Relaxed surfaces of LaB3O6 (P21/c)

Miller indices refer to the conventional cell with roughly a = 4.2 Å, b = 11.7 Å, c = 7.3 Å, beta = 91.1°. A slab's termination, or an adsorbate's site, needn't be the most stable one. Unless it was free, the lattice is the bulk crystal's, which may come from another functional.

A (010) slab (12 B, 4 La and 24 O atoms), relaxed in r2SCAN:
40
Lattice="4.2421 0 0 -0.1457 7.3111 0 0 0 26.5735" pbc="T T F"
O 3.09 5.302 7.872
O 1.449 1.712 8.401
O 3.549 2.854 8.724
B 2.769 1.68 8.799
B 2.807 4.359 8.846
O 1.392 4.024 8.938
La 0.772 6.358 8.858
B 0.763 2.766 9.187
O 3.238 0.546 9.356
O 3.294 4.948 10.102
O 0.777 2.344 10.59
O 0.956 6.79 11.429
B 3.329 4.511 11.452
B 1.257 3.075 11.748
O 2.694 3.246 11.735
La 3.36 0.784 11.888
O 0.562 4.408 11.883
B 1.269 5.706 12.318
O 2.726 5.499 12.354
O 0.901 2.197 12.863
O 0.828 5.853 13.711
O 2.799 1.844 14.219
B 1.342 2.051 14.255
O 0.635 0.753 14.691
La 3.287 4.44 14.686
B 1.184 6.731 14.826
O 2.621 6.901 14.838
B 3.402 0.855 15.121
O 1.029 3.134 15.145
O 0.704 5.999 15.983
O 3.367 1.293 16.471
O 3.165 4.202 17.218
B 0.69 6.422 17.387
O 1.465 0.368 17.635
B 2.88 0.703 17.727
La 0.845 2.702 17.715
B 2.696 5.336 17.774
O 3.476 6.51 17.849
O 1.376 5.368 18.172
O 3.163 1.647 18.701

A (10-2) slab (48 B, 16 La and 96 O atoms), relaxed in r2SCAN:
160
Lattice="11.0897 0 0 0 11.7337 0 0 0 26.448" pbc="T T F"
O 2.137 1.69 7.775
O 7.682 4.177 7.775
O 0.551 8.068 8.058
O 6.096 9.533 8.058
O 4.427 1.336 8.222
O 9.972 4.531 8.222
B 1.033 2.115 8.461
B 6.577 3.752 8.461
O 6.529 2.38 8.552
O 0.984 3.487 8.552
O 6.465 0.14 8.717
B 3.114 1.132 8.67
B 8.659 4.735 8.67
O 0.92 5.727 8.717
O 8.261 6.206 8.838
B 0.385 6.999 8.831
B 5.93 10.602 8.831
O 2.716 11.394 8.838
B 5.615 1.319 8.948
La 8.753 1.28 8.941
B 0.07 4.548 8.948
La 3.208 4.586 8.941
O 3.702 6.823 8.895
O 9.247 10.777 8.895
O 0.155 1.286 9.113
O 5.7 4.581 9.113
B 9.078 7.247 9.147
O 8.512 8.471 9.128
O 2.967 9.129 9.128
B 3.533 10.354 9.147
La 6.076 7.587 9.202
La 0.531 10.013 9.202
O 10.315 7.047 9.72
O 4.77 10.553 9.72
B 3.146 7.79 9.793
B 8.691 9.811 9.793
O 2.943 1.87 9.988
O 8.488 3.997 9.988
O 1.836 7.539 10.37
O 7.381 10.062 10.37
O 5.34 1.486 10.515
O 10.885 4.381 10.515
O 4.172 7.951 10.919
O 9.717 9.65 10.919
B 3.963 1.897 11.028
B 9.508 3.97 11.028
O 7.69 1.365 11.074
O 2.145 4.502 11.074
O 9.715 2.546 11.463
O 4.17 3.321 11.463
O 6.895 7.001 11.505
O 1.35 10.599 11.505
O 9.762 0.257 11.576
B 6.356 1.07 11.585
B 0.811 4.797 11.585
O 4.217 5.61 11.576
La 0.937 1.433 11.656
La 6.481 4.434 11.656
B 1.499 7.313 11.738
B 7.044 10.288 11.738
B 8.901 1.415 11.893
B 3.356 4.452 11.893
O 0.614 6.158 11.986
B 3.993 6.982 12.017
B 9.538 10.618 12.017
O 6.159 11.442 11.986
O 3.518 1.009 12.092
O 9.063 4.858 12.092
La 9.457 7.377 12.145
La 3.912 10.224 12.145
O 0.633 8.377 12.305
O 6.178 9.224 12.305
O 2.698 7.223 12.597
B 6.435 7.82 12.594
B 0.891 9.78 12.594
O 8.243 10.378 12.597
O 6.178 1.963 12.74
O 0.633 3.904 12.74
O 5.051 7.32 13.095
O 10.596 10.281 13.095
O 8.542 1.453 13.353
O 2.997 4.414 13.353
O 7.415 7.829 13.708
O 1.87 9.771 13.708
O 10.895 1.356 13.851
B 7.158 1.953 13.854
B 1.613 3.913 13.854
O 5.35 4.511 13.851
O 1.87 2.51 14.143
O 7.415 3.357 14.143
La 4.136 1.51 14.303
La 9.681 4.357 14.303
B 9.6 1.115 14.431
B 4.055 4.752 14.431
O 10.075 6.875 14.356
O 4.53 10.725 14.356
O 1.889 0.291 14.462
O 7.434 5.575 14.462
B 4.692 7.282 14.555
B 10.237 10.318 14.555
B 1.004 1.446 14.71
B 6.549 4.421 14.71
La 1.567 7.3 14.792
La 7.112 10.301 14.792
O 6.698 1.134 14.943
O 1.153 4.733 14.943
O 3.831 6.124 14.872
B 7.237 6.937 14.863
B 1.692 10.664 14.863
O 9.376 11.477 14.872
O 3.878 8.412 14.985
O 9.423 9.188 14.985
O 5.903 7.232 15.374
B 9.63 7.764 15.42
B 4.085 9.837 15.42
O 0.358 10.369 15.374
O 9.421 2.084 15.529
O 3.876 3.783 15.529
O 8.253 7.353 15.933
O 2.708 10.248 15.933
O 0.668 1.672 16.078
O 6.212 4.195 16.078
O 10.65 7.736 16.46
O 5.105 9.864 16.46
O 3.278 1.18 16.728
B 10.447 1.923 16.655
B 4.902 3.944 16.655
O 8.823 4.687 16.728
La 7.517 1.721 17.246
La 1.973 4.146 17.246
B 4.515 1.38 17.301
O 5.081 2.604 17.32
O 10.626 3.263 17.32
B 10.06 4.487 17.301
O 2.348 7.153 17.335
O 7.893 10.448 17.335
La 4.84 7.147 17.507
B 7.978 7.186 17.5
B 2.433 10.414 17.5
La 10.385 10.453 17.507
O 5.332 0.339 17.61
O 9.891 0.956 17.553
B 2.118 1.132 17.617
B 7.663 4.735 17.617
O 4.346 4.911 17.553
O 10.877 5.527 17.61
O 7.128 6.007 17.731
O 1.583 11.594 17.731
B 10.479 6.999 17.778
B 4.934 10.602 17.778
O 7.064 8.246 17.896
O 1.52 9.354 17.896
B 1.471 7.982 17.987
B 7.016 9.619 17.987
O 9.166 7.203 18.226
O 3.621 10.397 18.226
O 1.952 2.201 18.39
O 7.497 3.666 18.39
O 0.366 7.557 18.673
O 5.911 10.043 18.673

A (10-1) slab (36 B, 12 La and 72 O atoms), relaxed in r2SCAN:
120
Lattice="8.3805 0 0 0 11.7337 0 0 0 26.3487" pbc="T T F"
O 7.47 11.517 7.527
O 0.903 1.382 7.677
B 8.026 0.978 7.975
O 0.367 7.105 7.994
O 2.57 9.63 7.985
O 7.412 9.177 8.104
B 7.994 10.374 8.118
La 8.006 5.05 8.26
O 4.167 4.336 8.413
O 2.843 2.454 8.622
B 2.069 10.691 8.582
B 2.913 3.831 8.659
B 7.717 7.865 8.697
O 2.666 0.194 8.794
B 1.854 1.405 8.761
O 7.303 1.795 8.829
O 6.501 7.054 8.771
O 1.859 4.631 9.028
O 0.678 10.626 9.007
La 2.471 7.748 9.267
O 6.195 4.442 9.644
La 4.891 1.243 9.75
B 4.767 4.797 9.657
O 4.512 6.204 9.893
B 5.547 7.256 9.876
O 4.749 8.481 9.853
O 5.292 10.83 9.949
O 1.071 1.536 10.117
O 8.258 8.003 10.137
B 7.969 1.952 10.223
O 8.041 3.363 10.589
B 4.557 9.756 10.556
O 4.191 3.934 10.735
O 8.017 5.621 10.731
O 3.072 9.884 10.671
B 7.068 4.427 10.801
O 7.209 1.101 11.075
B 7.691 7.026 11.097
La 7.522 10.25 11.118
O 6.284 7.236 11.174
O 3.12 1.332 11.431
B 1.696 1.054 11.463
O 2.21 6.988 11.63
La 1.758 4.449 11.672
O 1.378 11.408 11.687
B 2.282 10.234 11.817
O 6.285 4.359 12.044
O 5.104 9.659 11.976
B 4.776 3.909 12.065
O 1.252 9.215 12.126
O 1.129 1.936 12.488
O 4.869 2.52 12.516
O 8.321 7.294 12.473
B 1.399 7.809 12.49
O 4.889 0.244 12.642
B 3.967 1.38 12.619
O 4.033 4.817 12.904
La 4.461 7.334 12.864
B 4.536 10.604 12.932
O 3.118 10.371 13.035
O 8.329 4.504 13.314
B 6.912 4.737 13.416
O 7.415 10.683 13.445
La 6.986 1.467 13.485
O 6.558 6.111 13.707
B 7.481 7.247 13.729
O 6.579 8.387 13.833
O 3.127 1.427 13.875
B 1.668 1.942 13.858
O 1.938 7.803 13.861
O 1.815 3.348 14.223
B 6.672 9.776 14.284
O 5.163 10.226 14.305
O 6.343 3.792 14.373
B 0.785 4.367 14.532
O 0.857 1.121 14.719
O 1.689 5.541 14.662
La 1.309 10.316 14.676
B 1.371 6.921 14.886
O 8.328 7.199 14.918
O 5.163 1.369 15.174
La 3.926 4.383 15.231
B 3.756 1.159 15.252
O 4.238 6.968 15.273
B 4.38 10.294 15.548
O 7.257 9.801 15.614
O 3.43 11.488 15.618
O 8.375 4.017 15.678
B 6.89 3.889 15.792
O 3.406 9.23 15.76
B 3.479 7.819 16.125
O 3.189 2.136 16.212
O 1.996 7.403 16.232
O 6.155 4.963 16.399
O 6.935 0.337 16.456
B 5.901 1.389 16.473
O 6.699 2.614 16.496
La 6.557 7.11 16.599
O 5.253 10.309 16.705
B 6.68 10.664 16.691
La 0.596 1.882 17.081
O 2.39 4.759 17.342
O 1.208 10.498 17.32
O 4.144 7.662 17.519
O 4.947 1.187 17.578
O 0.401 6.061 17.555
B 1.213 7.272 17.587
B 3.73 1.999 17.652
O 0.224 8.321 17.726
B 0.154 9.698 17.69
B 0.998 4.824 17.767
O 7.28 10.203 17.936
La 3.442 10.917 18.089
O 4.036 3.31 18.244
B 3.453 4.507 18.231
O 2.7 1.238 18.355
O 0.497 3.763 18.364
B 3.422 6.844 18.373
O 2.164 7.249 18.671
O 3.978 5.65 18.822

A (111) slab (36 B, 12 La and 72 O atoms), relaxed in r2SCAN with the first 48 atoms held:
120
Lattice="8.5267 0 0 2.1829 12.2845 0 0 0 26.7452" pbc="T T F"
O 5.141 5.263 11.294
O 9.137 6.978 11.463
O 0.584 0.78 11.641
O 3.782 1.374 11.63
B 6.311 6.094 11.552
B 8.764 8.344 11.719
O 5.939 7.461 11.808
O 9.935 9.176 11.977
B 3.226 11.74 12.041
O 4.732 11.649 12.107
B 0.957 2.052 12.203
O 3.883 3.527 12.287
B 4.23 4.941 12.407
O 3.131 5.868 12.41
O 8.313 2.884 12.461
O 5.837 9.608 12.484
O 7.069 5.441 12.592
La 8.768 11.541 12.591
B 6.397 8.327 12.887
O 6.303 1.753 13.038
O 7.904 8.364 12.993
B 5.491 10.842 13.185
La 0.952 5.181 13.292
O 2.652 11.359 13.316
O 1.714 2.002 13.43
La 3.414 8.18 13.453
B 7.401 2.519 13.56
O 6.59 11.608 13.707
O 4.989 4.997 13.752
B 6.495 5.034 13.858
La 4.124 1.821 14.154
O 5.824 7.92 14.154
O 7.055 3.753 14.261
O 9.762 7.493 14.335
B 8.663 8.42 14.338
O 4.58 10.478 14.284
O 9.009 9.834 14.458
B 3.409 11.31 14.542
O 8.161 1.712 14.638
B 1.14 1.622 14.704
O 2.958 4.186 14.768
O 6.954 5.901 14.937
B 4.129 5.017 15.026
O 1.599 0.297 15.104
O 9.111 11.988 15.115
B 6.581 7.267 15.193
O 3.756 6.384 15.282
O 7.752 8.099 15.451
O 6.985 6.71 7.792
O 2.912 1.817 8.08
B 5.827 6.203 8.424
B 8.027 7.374 8.37
O 8.066 8.751 8.366
O 4.712 0.255 8.532
O 5.505 4.899 8.501
B 3.49 0.733 8.771
B 2.972 2.937 8.878
O 2.045 3.931 8.92
O 4.942 7.2 8.924
O 9.017 6.643 9.056
La 8.501 0.381 9.342
O 8.649 10.96 9.279
B 8.787 9.49 9.433
O 8.534 2.769 9.533
O 1.668 9.174 9.558
B 7.736 12.047 9.658
O 2.671 0.203 9.781
O 3.905 2.955 9.904
La 2.95 6.421 9.921
B 1.051 3.613 9.995
O 6.426 0.859 10.102
La 5.708 9.181 10.082
La 6.348 3.444 10.191
O 7.147 5.987 10.362
B 8.568 6.112 10.363
O 9.283 4.859 10.672
O 8.022 9.028 10.68
B 2.31 9.442 10.821
O 6.815 11.579 10.774
O 2.671 10.915 10.936
O 3.491 8.593 10.957
B 3.446 0.1 11.081
O 1.831 2.796 11.154
B 3.343 2.682 11.261
B 9.549 10.68 15.484
O 2.535 10.565 15.591
B 7.264 0.977 15.665
O 1.695 2.446 15.809
O 0.875 4.768 15.788
B 2.056 3.92 15.924
O 6.078 1.782 15.971
O 4.87 4.334 16.066
O 3.61 8.503 16.073
B 4.325 7.25 16.382
O 5.745 7.375 16.383
O 4.284 0.218 16.643
La 6.544 9.917 16.554
La 7.185 4.181 16.664
La 1.416 6.941 16.824
B 3.315 9.749 16.75
O 8.988 10.407 16.841
O 8.039 0.874 16.964
B 5.157 1.315 17.087
O 2.698 4.188 17.187
O 4.358 10.592 17.212
B 4.105 3.872 17.312
La 2.209 0.696 17.403
O 4.243 2.401 17.466
O 3.875 6.718 17.69
O 7.95 6.162 17.821
O 2.321 9.431 17.826
B 9.921 10.425 17.867
B 7.22 0.344 17.974
O 5.997 0.822 18.213
O 7.388 8.463 18.244
B 7.066 7.158 18.321
O 4.827 4.61 18.379
B 4.866 5.988 18.375
O 9.981 11.545 18.665
O 5.908 6.652 18.953

A (011) slab (24 B, 8 La and 48 O atoms), relaxed in r2SCAN:
80
Lattice="4.2421 0 0 -0.1457 13.8251 0 0 0 27.8374" pbc="T T F"
O 1.883 11.882 7.734
O 0.939 0.203 7.89
O 2.717 1.77 8.095
B 1.433 1.418 8.297
O 2.14 7.221 8.277
O 2.085 9.597 8.26
B 2.603 10.884 8.395
B 1.307 12.868 8.461
O 3.241 4.092 8.751
B 2.518 8.378 8.79
B 3.314 2.735 9.025
O 0.661 2.271 9.146
La 1.089 5.425 9.228
O 3.61 11.175 9.221
O 1.298 12.815 9.846
O 3.212 8.458 10.031
O 2.822 2.329 10.365
B 1.401 2.5 10.586
O 3.216 6.07 10.739
La 3.361 13.54 10.808
La 0.748 10.124 10.865
O 1.095 3.811 11.048
B 2.855 7.393 11.051
O 1.401 7.553 11.215
O 0.927 1.428 11.418
O 3.082 11.151 11.804
La 3.292 4.223 12.311
O 3.582 7.888 12.355
B 0.791 7.378 12.535
B 1.35 0.934 12.721
O 0.789 13.359 12.661
O 2.785 1.039 12.866
O 0.775 6.02 12.994
B 2.743 11.033 13.185
O 1.277 11.125 13.324
O 1.433 8.306 13.431
B 2.859 8.417 13.601
B 0.692 12.394 13.729
O 0.661 1.674 13.839
O 3.184 9.814 13.843
O 0.912 4.011 13.995
O 3.436 12.151 13.998
B 3.405 1.431 14.109
B 1.237 5.408 14.236
O 2.663 5.519 14.406
O 2.82 2.7 14.513
B 1.353 2.792 14.652
O 3.321 7.805 14.844
O 1.312 12.786 14.972
B 2.746 12.891 15.116
O 3.308 0.466 15.176
B 3.306 6.447 15.303
O 0.514 5.937 15.482
La 0.805 9.602 15.527
O 1.015 2.674 16.034
O 3.169 12.398 16.42
O 2.696 6.272 16.623
B 1.242 6.432 16.787
O 3.001 10.015 16.79
La 0.735 0.285 17.03
La 3.349 3.701 16.972
O 0.88 7.755 17.099
B 2.695 11.325 17.251
O 1.274 11.496 17.472
O 0.885 5.367 17.806
O 2.799 1.01 17.991
O 0.486 2.65 18.616
La 3.008 8.4 18.609
O 3.436 11.554 18.692
B 0.782 11.09 18.813
B 1.579 5.447 19.048
O 0.855 9.733 19.086
B 2.79 0.957 19.377
B 1.494 2.941 19.442
B 2.663 12.407 19.541
O 2.012 4.228 19.577
O 1.956 6.604 19.56
O 1.38 12.055 19.742
O 3.158 13.622 19.947
O 2.213 1.943 20.104
